Relaxed structures from a DFT study of Fe on Ga's site at the threading edge (a-type) dislocation in GaN (P63mc)

They can include metastable forms and reference structures, such as a clean host or a free molecule. Learned potentials proposed many of the starting structures, and made any amorphous part.

The defect in the perfect supercell (FeGa335N336, charge -1, net moment 4 μB), relaxed in r2SCAN:
672
Lattice="17.5099 -19.2996 0 20.6935 19.2996 0 0 0 10.3674" pbc="T T T"
N 15.916 -14.701 1.94
N 19.101 -14.702 1.943
N 22.289 -14.703 1.944
N 11.141 -11.946 1.948
N 14.324 -11.944 1.947
N 17.51 -11.945 1.943
N 20.697 -11.944 1.947
N 23.88 -11.946 1.948
N 9.55 -9.19 1.949
N 12.733 -9.189 1.948
N 15.918 -9.189 1.947
N 19.102 -9.189 1.947
N 22.287 -9.188 1.949
N 25.47 -9.189 1.95
N 7.959 -6.433 1.949
N 11.142 -6.432 1.949
N 14.326 -6.432 1.949
N 17.51 -6.432 1.949
N 20.694 -6.432 1.95
N 6.368 -3.677 1.947
N 9.551 -3.676 1.949
N 12.735 -3.676 1.95
N 31.834 -3.678 1.95
N 1.593 -0.922 1.94
N 4.777 -0.92 1.942
N 7.961 -0.919 1.947
N 11.144 -0.919 1.949
N 30.241 -0.92 1.95
N 33.423 -0.922 1.947
N 36.604 -0.927 1.947
N 3.185 1.837 1.943
N 6.372 1.839 1.946
N 9.554 1.838 1.949
N 31.828 1.838 1.949
N 35.009 1.836 1.947
N 7.962 4.596 1.948
N 11.145 4.595 1.95
N 30.242 4.596 1.949
N 33.425 4.596 1.946
N 9.553 7.353 1.949
N 28.651 7.352 1.95
N 23.877 10.108 1.95
N 27.06 10.109 1.95
N 19.101 12.864 1.949
N 22.285 12.864 1.948
N 25.469 12.865 1.949
N 17.506 15.616 1.949
N 20.693 15.62 1.946
N 23.878 15.62 1.947
N 17.497 -17.468 2.018
N 23.878 -6.432 1.95
N 27.061 -6.433 1.95
N 30.244 -6.434 1.95
N 15.918 -3.676 1.95
N 19.102 -3.676 1.95
N 22.285 -3.676 1.951
N 25.468 -3.676 1.951
N 28.651 -3.677 1.95
N 14.327 -0.919 1.95
N 17.51 -0.919 1.951
N 20.693 -0.919 1.951
N 23.876 -0.919 1.951
N 27.059 -0.919 1.95
N 12.736 1.838 1.95
N 15.919 1.838 1.951
N 19.102 1.838 1.951
N 22.284 1.838 1.951
N 25.466 1.838 1.951
N 28.648 1.838 1.95
N 14.327 4.595 1.951
N 17.51 4.595 1.951
N 20.693 4.595 1.951
N 23.876 4.595 1.951
N 27.059 4.595 1.95
N 12.736 7.352 1.95
N 15.919 7.351 1.951
N 19.102 7.351 1.951
N 22.285 7.352 1.951
N 25.468 7.352 1.95
N 11.143 10.109 1.95
N 14.326 10.107 1.95
N 17.51 10.107 1.95
N 20.693 10.108 1.95
N 15.916 12.862 1.95
Ga 14.332 -15.628 2.577
Ga 17.506 -15.644 2.576
Ga 20.687 -15.627 2.575
Ga 12.737 -12.87 2.585
Ga 15.92 -12.873 2.579
Ga 19.101 -12.873 2.579
Ga 22.284 -12.869 2.584
Ga 11.143 -10.111 2.587
Ga 14.327 -10.112 2.586
Ga 17.51 -10.114 2.584
Ga 20.693 -10.112 2.586
Ga 23.877 -10.11 2.587
Ga 27.061 -10.11 2.588
Ga 9.55 -7.352 2.587
Ga 12.734 -7.353 2.587
Ga 15.918 -7.355 2.587
Ga 19.101 -7.355 2.587
Ga 22.285 -7.353 2.588
Ga 25.469 -7.352 2.588
Ga 28.653 -7.352 2.589
Ga 4.773 -4.593 2.586
Ga 7.957 -4.594 2.587
Ga 11.141 -4.595 2.588
Ga 14.326 -4.596 2.588
Ga 17.509 -4.597 2.588
Ga 20.693 -4.596 2.589
Ga 23.877 -4.595 2.589
Ga 27.061 -4.595 2.589
Ga 30.245 -4.595 2.588
Ga 3.178 -1.833 2.578
Ga 6.363 -1.835 2.584
Ga 9.548 -1.837 2.587
Ga 12.733 -1.838 2.588
Ga 15.918 -1.839 2.589
Ga 19.101 -1.839 2.589
Ga 22.285 -1.838 2.589
Ga 25.469 -1.838 2.589
Ga 28.653 -1.837 2.589
Ga 31.838 -1.837 2.587
Ga 35.021 -1.838 2.584
Ga 1.571 0.926 2.575
Ga 4.769 0.922 2.579
Ga 7.957 0.92 2.586
Ga 11.142 0.919 2.588
Ga 14.326 0.919 2.589
Ga 17.51 0.919 2.59
Ga 20.693 0.919 2.59
Ga 23.877 0.919 2.59
Ga 27.06 0.919 2.589
Ga 30.244 0.92 2.588
Ga 33.429 0.92 2.584
Ga 36.616 0.922 2.587
Ga 6.364 3.676 2.584
Ga 9.55 3.676 2.587
Ga 12.734 3.676 2.589
Ga 15.918 3.676 2.589
Ga 19.102 3.676 2.59
Ga 22.285 3.676 2.59
Ga 25.469 3.676 2.589
Ga 28.654 3.676 2.588
Ga 31.839 3.676 2.586
Ga 7.958 6.433 2.587
Ga 11.142 6.433 2.588
Ga 14.326 6.433 2.589
Ga 17.51 6.433 2.589
Ga 20.694 6.434 2.589
Ga 23.877 6.434 2.589
Ga 27.061 6.434 2.588
Ga 30.246 6.433 2.587
Ga 12.734 9.19 2.589
Ga 15.918 9.191 2.589
Ga 19.102 9.191 2.589
Ga 22.285 9.192 2.588
Ga 25.469 9.191 2.588
Ga 28.653 9.19 2.588
Ga 14.326 11.947 2.589
Ga 17.511 11.948 2.588
Ga 20.694 11.949 2.587
Ga 23.877 11.949 2.587
Ga 27.06 11.948 2.587
Ga 15.918 14.704 2.588
Ga 19.103 14.707 2.586
Ga 22.284 14.708 2.585
Ga 20.692 17.469 2.577
N 14.323 -15.623 4.532
N 17.51 -15.614 4.543
N 20.697 -15.621 4.529
N 12.733 -12.866 4.538
N 15.917 -12.862 4.533
N 19.104 -12.861 4.533
N 22.288 -12.864 4.537
N 11.142 -10.109 4.54
N 14.325 -10.107 4.539
N 17.51 -10.108 4.538
N 20.695 -10.106 4.539
N 23.879 -10.108 4.54
N 27.062 -10.109 4.542
N 9.551 -7.352 4.541
N 12.734 -7.351 4.541
N 15.918 -7.351 4.54
N 19.102 -7.351 4.541
N 22.286 -7.35 4.541
N 25.469 -7.351 4.542
N 28.652 -7.353 4.542
N 4.777 -4.597 4.539
N 7.96 -4.595 4.54
N 11.143 -4.595 4.541
N 14.326 -4.595 4.542
N 17.51 -4.595 4.542
N 20.694 -4.594 4.542
N 23.877 -4.594 4.542
N 27.06 -4.595 4.542
N 30.243 -4.596 4.542
N 3.187 -1.841 4.533
N 6.369 -1.838 4.538
N 9.552 -1.838 4.54
N 12.735 -1.838 4.542
N 15.918 -1.838 4.542
N 19.102 -1.838 4.543
N 22.285 -1.838 4.543
N 25.468 -1.838 4.543
N 28.65 -1.839 4.542
N 31.833 -1.84 4.541
N 35.014 -1.843 4.538
N 1.6 0.915 4.543
N 4.781 0.918 4.533
N 7.963 0.919 4.539
N 11.145 0.919 4.541
N 14.327 0.919 4.542
N 17.51 0.919 4.543
N 20.693 0.919 4.543
N 23.876 0.919 4.543
N 27.058 0.919 4.542
N 30.24 0.918 4.541
N 33.421 0.917 4.538
N 36.599 0.912 4.549
N 6.37 3.677 4.537
N 9.553 3.676 4.54
N 12.736 3.676 4.542
N 15.919 3.676 4.543
N 19.102 3.676 4.543
N 22.285 3.676 4.543
N 25.468 3.676 4.543
N 28.651 3.676 4.542
N 31.834 3.676 4.539
N 7.961 6.434 4.54
N 11.144 6.433 4.542
N 14.327 6.433 4.543
N 17.51 6.433 4.543
N 20.693 6.433 4.543
N 23.877 6.433 4.542
N 27.06 6.433 4.542
N 30.243 6.434 4.541
N 12.735 9.189 4.542
N 15.918 9.189 4.542
N 19.102 9.189 4.542
N 22.285 9.19 4.542
N 25.469 9.19 4.542
N 28.652 9.19 4.541
N 14.325 11.945 4.542
N 17.509 11.946 4.542
N 20.693 11.946 4.541
N 23.877 11.946 4.541
N 27.061 11.946 4.541
N 15.915 14.701 4.541
N 19.101 14.702 4.54
N 22.285 14.703 4.538
N 20.692 17.459 4.532
Ga 17.509 -17.462 5.168
Ga 15.92 -14.706 5.173
Ga 19.101 -14.706 5.171
Ga 22.281 -14.707 5.175
Ga 14.329 -11.95 5.176
Ga 17.51 -11.952 5.175
Ga 11.145 -11.949 5.178
Ga 20.692 -11.949 5.176
Ga 23.875 -11.949 5.178
Ga 9.552 -9.191 5.179
Ga 12.735 -9.192 5.179
Ga 15.919 -9.193 5.178
Ga 19.101 -9.193 5.178
Ga 22.285 -9.191 5.179
Ga 25.468 -9.191 5.18
Ga 7.958 -6.432 5.179
Ga 11.142 -6.433 5.179
Ga 14.326 -6.435 5.179
Ga 17.51 -6.435 5.179
Ga 20.693 -6.435 5.18
Ga 23.877 -6.433 5.18
Ga 27.061 -6.433 5.181
Ga 30.245 -6.433 5.181
Ga 6.365 -3.674 5.178
Ga 9.549 -3.676 5.179
Ga 12.734 -3.677 5.18
Ga 15.918 -3.677 5.18
Ga 19.101 -3.677 5.181
Ga 22.285 -3.677 5.181
Ga 25.469 -3.676 5.181
Ga 28.653 -3.676 5.181
Ga 31.837 -3.675 5.18
Ga 1.591 -0.917 5.173
Ga 4.771 -0.916 5.175
Ga 7.956 -0.918 5.178
Ga 11.141 -0.919 5.179
Ga 14.326 -0.92 5.181
Ga 17.509 -0.92 5.181
Ga 20.693 -0.92 5.181
Ga 23.877 -0.919 5.181
Ga 27.061 -0.919 5.181
Ga 30.246 -0.919 5.18
Ga 33.43 -0.918 5.179
Ga 36.611 -0.918 5.178
Ga 3.182 1.839 5.171
Ga 6.365 1.838 5.176
Ga 9.55 1.838 5.179
Ga 12.734 1.838 5.18
Ga 15.918 1.838 5.181
Ga 19.102 1.838 5.181
Ga 22.285 1.838 5.181
Ga 25.469 1.838 5.181
Ga 28.653 1.838 5.18
Ga 31.838 1.837 5.179
Ga 35.02 1.837 5.178
Ga 7.957 4.594 5.178
Ga 11.142 4.595 5.18
Ga 14.326 4.595 5.181
Ga 17.51 4.595 5.181
Ga 20.694 4.595 5.181
Ga 23.878 4.596 5.181
Ga 27.062 4.595 5.181
Ga 30.247 4.594 5.179
Ga 33.433 4.592 5.176
Ga 9.55 7.352 5.18
Ga 12.734 7.352 5.181
Ga 15.918 7.353 5.181
Ga 19.102 7.353 5.181
Ga 22.286 7.353 5.181
Ga 25.47 7.353 5.181
Ga 28.654 7.352 5.18
Ga 11.143 10.109 5.181
Ga 14.326 10.109 5.181
Ga 17.51 10.111 5.181
Ga 20.694 10.111 5.18
Ga 23.877 10.111 5.18
Ga 27.061 10.11 5.18
Ga 15.918 12.867 5.18
Ga 19.102 12.869 5.179
Ga 22.285 12.87 5.179
Ga 25.468 12.868 5.179
Ga 17.51 15.625 5.179
Ga 20.693 15.63 5.176
Ga 23.876 15.627 5.176
N 17.509 -17.462 7.125
N 15.909 -14.7 7.119
N 19.113 -14.698 7.117
N 22.291 -14.701 7.128
N 11.141 -11.946 7.132
N 14.324 -11.945 7.129
N 17.511 -11.947 7.128
N 20.697 -11.943 7.128
N 23.881 -11.945 7.131
N 9.55 -9.19 7.133
N 12.733 -9.189 7.132
N 15.918 -9.189 7.131
N 19.102 -9.189 7.131
N 22.288 -9.187 7.132
N 25.471 -9.189 7.133
N 7.959 -6.433 7.133
N 11.142 -6.432 7.133
N 14.326 -6.433 7.133
N 17.51 -6.432 7.133
N 20.694 -6.432 7.133
N 23.878 -6.432 7.134
N 27.061 -6.433 7.134
N 30.244 -6.434 7.134
N 6.368 -3.676 7.131
N 9.551 -3.676 7.132
N 12.735 -3.676 7.133
N 15.918 -3.676 7.134
N 19.102 -3.676 7.134
N 22.285 -3.676 7.134
N 25.469 -3.676 7.134
N 28.651 -3.676 7.134
N 31.835 -3.677 7.133
N 1.591 -0.929 7.119
N 4.776 -0.918 7.128
N 7.96 -0.919 7.131
N 11.144 -0.919 7.133
N 14.327 -0.919 7.134
N 17.51 -0.919 7.134
N 20.693 -0.919 7.135
N 23.876 -0.919 7.135
N 27.059 -0.919 7.134
N 30.242 -0.92 7.133
N 33.426 -0.92 7.132
N 36.61 -0.928 7.126
N 3.195 1.845 7.117
N 6.373 1.839 7.128
N 9.555 1.839 7.132
N 12.737 1.838 7.134
N 15.919 1.838 7.134
N 19.102 1.838 7.135
N 22.284 1.838 7.135
N 25.467 1.838 7.134
N 28.649 1.838 7.133
N 31.831 1.838 7.131
N 35.011 1.841 7.126
N 7.963 4.597 7.131
N 11.145 4.595 7.133
N 14.328 4.595 7.134
N 17.51 4.595 7.135
N 20.693 4.595 7.135
N 23.876 4.595 7.135
N 27.059 4.595 7.134
N 30.242 4.596 7.132
N 33.424 4.596 7.13
N 9.553 7.353 7.133
N 12.736 7.352 7.134
N 15.919 7.351 7.134
N 19.102 7.351 7.134
N 22.285 7.352 7.134
N 25.468 7.352 7.134
N 28.651 7.352 7.133
N 11.143 10.109 7.134
N 14.326 10.108 7.134
N 17.51 10.108 7.134
N 20.693 10.108 7.133
N 23.877 10.108 7.133
N 27.06 10.109 7.133
N 15.917 12.863 7.133
N 19.101 12.864 7.133
N 22.285 12.864 7.132
N 25.469 12.865 7.132
N 17.507 15.619 7.131
N 20.693 15.62 7.13
N 23.878 15.621 7.129
Ga 14.331 -15.626 7.77
Ga 17.512 -15.618 7.77
Ga 20.692 -15.625 7.767
Ga 12.737 -12.869 7.769
Ga 15.918 -12.873 7.771
Ga 19.104 -12.872 7.77
Ga 22.285 -12.868 7.768
Ga 11.143 -10.111 7.771
Ga 14.327 -10.112 7.77
Ga 17.51 -10.115 7.769
Ga 20.694 -10.111 7.77
Ga 23.877 -10.11 7.771
Ga 27.061 -10.109 7.772
Ga 9.55 -7.352 7.771
Ga 12.734 -7.353 7.771
Ga 15.918 -7.355 7.771
Ga 19.101 -7.355 7.771
Ga 22.286 -7.353 7.772
Ga 25.469 -7.352 7.772
Ga 28.653 -7.352 7.772
Ga 4.773 -4.593 7.77
Ga 7.957 -4.594 7.771
Ga 11.141 -4.595 7.771
Ga 14.326 -4.596 7.772
Ga 17.509 -4.597 7.772
Ga 20.693 -4.596 7.772
Ga 23.877 -4.595 7.773
Ga 27.061 -4.595 7.773
Ga 30.246 -4.594 7.772
Ga 3.178 -1.834 7.771
Ga 6.363 -1.835 7.769
Ga 9.548 -1.837 7.771
Ga 12.733 -1.839 7.772
Ga 15.918 -1.839 7.773
Ga 19.101 -1.839 7.773
Ga 22.285 -1.838 7.773
Ga 25.47 -1.838 7.773
Ga 28.654 -1.837 7.772
Ga 31.839 -1.836 7.772
Ga 35.023 -1.836 7.774
Ga 1.597 0.919 7.77
Ga 4.772 0.924 7.77
Ga 7.958 0.92 7.77
Ga 11.142 0.919 7.771
Ga 14.326 0.919 7.772
Ga 17.51 0.919 7.773
Ga 20.693 0.919 7.773
Ga 23.877 0.919 7.773
Ga 27.061 0.92 7.773
Ga 30.245 0.92 7.772
Ga 33.431 0.922 7.774
Ga 36.61 0.918 7.784
Ga 6.366 3.676 7.768
Ga 9.55 3.676 7.771
Ga 12.734 3.676 7.772
Ga 15.918 3.676 7.773
Ga 19.102 3.676 7.773
Ga 22.285 3.676 7.773
Ga 25.469 3.677 7.773
Ga 28.654 3.676 7.772
Ga 31.839 3.675 7.77
Ga 7.959 6.433 7.77
Ga 11.142 6.433 7.772
Ga 14.326 6.433 7.773
Ga 17.51 6.433 7.773
Ga 20.694 6.434 7.773
Ga 23.877 6.434 7.773
Ga 27.061 6.434 7.772
Ga 30.246 6.433 7.771
Ga 12.734 9.19 7.772
Ga 15.918 9.191 7.773
Ga 19.102 9.191 7.772
Ga 22.285 9.192 7.772
Ga 25.469 9.191 7.772
Ga 28.653 9.19 7.771
Ga 14.327 11.947 7.772
Ga 17.511 11.948 7.772
Ga 20.694 11.949 7.771
Ga 23.877 11.949 7.771
Ga 27.06 11.948 7.771
Ga 15.919 14.705 7.772
Ga 19.102 14.707 7.77
Ga 22.284 14.708 7.769
Ga 20.693 17.467 7.77
N 14.324 -15.622 9.721
N 20.703 -15.618 9.719
N 17.524 -15.543 9.683
N 12.731 -12.864 9.722
N 15.91 -12.852 9.721
N 22.292 -12.862 9.721
N 19.116 -12.845 9.72
N 11.141 -10.108 9.724
N 14.323 -10.103 9.723
N 17.51 -10.105 9.722
N 20.699 -10.1 9.723
N 23.88 -10.106 9.724
N 27.062 -10.109 9.725
N 9.551 -7.352 9.725
N 15.918 -7.35 9.724
N 25.47 -7.351 9.726
N 28.652 -7.353 9.726
N 12.733 -7.35 9.724
N 19.102 -7.35 9.724
N 22.287 -7.348 9.725
N 4.779 -4.601 9.723
N 7.96 -4.596 9.724
N 11.143 -4.594 9.725
N 14.326 -4.594 9.725
N 17.51 -4.594 9.726
N 20.694 -4.594 9.726
N 23.877 -4.593 9.726
N 27.06 -4.595 9.726
N 30.242 -4.597 9.726
N 3.192 -1.852 9.721
N 35.005 -1.861 9.724
N 6.371 -1.84 9.722
N 9.553 -1.838 9.724
N 12.736 -1.838 9.725
N 15.919 -1.838 9.726
N 19.102 -1.838 9.726
N 22.285 -1.838 9.726
N 25.467 -1.838 9.726
N 28.649 -1.839 9.726
N 31.829 -1.842 9.725
N 1.668 0.891 9.682
N 4.801 0.921 9.72
N 7.97 0.919 9.723
N 11.148 0.919 9.725
N 14.328 0.919 9.726
N 17.511 0.919 9.726
N 20.693 0.919 9.727
N 23.875 0.919 9.726
N 27.056 0.919 9.726
N 30.233 0.918 9.725
N 33.401 0.917 9.724
N 36.531 0.872 9.703
N 6.375 3.679 9.721
N 9.555 3.677 9.724
N 12.737 3.676 9.726
N 15.919 3.676 9.726
N 19.102 3.676 9.727
N 22.285 3.676 9.727
N 25.467 3.676 9.726
N 28.65 3.677 9.725
N 31.832 3.678 9.723
N 7.963 6.435 9.724
N 11.145 6.433 9.725
N 14.327 6.433 9.726
N 17.51 6.432 9.726
N 20.693 6.432 9.726
N 23.876 6.433 9.726
N 27.059 6.433 9.726
N 30.242 6.434 9.724
N 12.734 9.189 9.726
N 15.918 9.189 9.726
N 19.102 9.188 9.726
N 22.285 9.189 9.726
N 25.468 9.19 9.725
N 28.652 9.19 9.725
N 14.324 11.943 9.726
N 17.509 11.944 9.725
N 20.694 11.944 9.725
N 23.877 11.945 9.724
N 27.062 11.945 9.725
N 15.912 14.695 9.725
N 19.101 14.7 9.724
N 22.285 14.7 9.722
N 20.693 17.459 9.721
Fe 17.499 -17.467 10.339
Ga 15.938 -14.713 10.349
Ga 1.594 -0.897 10.349
Ga 19.095 -14.703 10.352
Ga 22.283 -14.706 10.358
Ga 17.511 -11.953 10.355
Ga 11.144 -11.949 10.362
Ga 14.326 -11.947 10.36
Ga 20.698 -11.943 10.36
Ga 23.878 -11.948 10.362
Ga 9.551 -9.191 10.363
Ga 12.734 -9.19 10.362
Ga 15.918 -9.193 10.361
Ga 19.102 -9.192 10.361
Ga 22.287 -9.188 10.363
Ga 25.469 -9.19 10.364
Ga 7.958 -6.433 10.363
Ga 11.142 -6.433 10.363
Ga 14.326 -6.434 10.363
Ga 17.51 -6.435 10.363
Ga 20.693 -6.434 10.363
Ga 23.878 -6.432 10.364
Ga 27.061 -6.433 10.364
Ga 30.244 -6.433 10.364
Ga 6.365 -3.675 10.361
Ga 9.549 -3.675 10.363
Ga 12.734 -3.677 10.363
Ga 15.918 -3.677 10.364
Ga 19.101 -3.677 10.364
Ga 22.285 -3.676 10.364
Ga 25.469 -3.676 10.365
Ga 28.653 -3.676 10.364
Ga 31.837 -3.676 10.363
Ga 4.771 -0.915 10.354
Ga 7.957 -0.918 10.361
Ga 11.142 -0.919 10.363
Ga 14.326 -0.92 10.364
Ga 17.51 -0.92 10.365
Ga 20.693 -0.92 10.365
Ga 23.877 -0.919 10.365
Ga 27.061 -0.919 10.364
Ga 30.244 -0.919 10.363
Ga 33.429 -0.918 10.359
Ga 36.603 -0.915 10.356
Ga 3.181 1.832 10.351
Ga 6.373 1.839 10.36
Ga 9.553 1.838 10.363
Ga 12.735 1.838 10.364
Ga 15.918 1.838 10.365
Ga 19.102 1.838 10.365
Ga 22.285 1.838 10.365
Ga 25.468 1.838 10.365
Ga 28.649 1.839 10.364
Ga 31.829 1.838 10.363
Ga 35.019 1.828 10.356
Ga 7.959 4.596 10.362
Ga 11.143 4.595 10.364
Ga 14.327 4.595 10.365
Ga 17.51 4.595 10.365
Ga 20.694 4.595 10.365
Ga 23.877 4.596 10.365
Ga 27.061 4.596 10.364
Ga 30.246 4.595 10.363
Ga 33.435 4.592 10.359
Ga 9.551 7.352 10.363
Ga 12.734 7.352 10.364
Ga 15.918 7.352 10.365
Ga 19.102 7.353 10.365
Ga 22.286 7.353 10.365
Ga 25.469 7.353 10.364
Ga 28.653 7.352 10.363
Ga 11.143 10.109 10.364
Ga 14.326 10.108 10.365
Ga 17.51 10.11 10.364
Ga 20.694 10.11 10.364
Ga 23.877 10.11 10.364
Ga 27.061 10.109 10.363
Ga 15.917 12.864 10.364
Ga 19.103 12.868 10.363
Ga 22.285 12.869 10.362
Ga 25.469 12.866 10.362
Ga 17.506 15.617 10.363
Ga 20.694 15.631 10.359
Ga 23.877 15.624 10.36
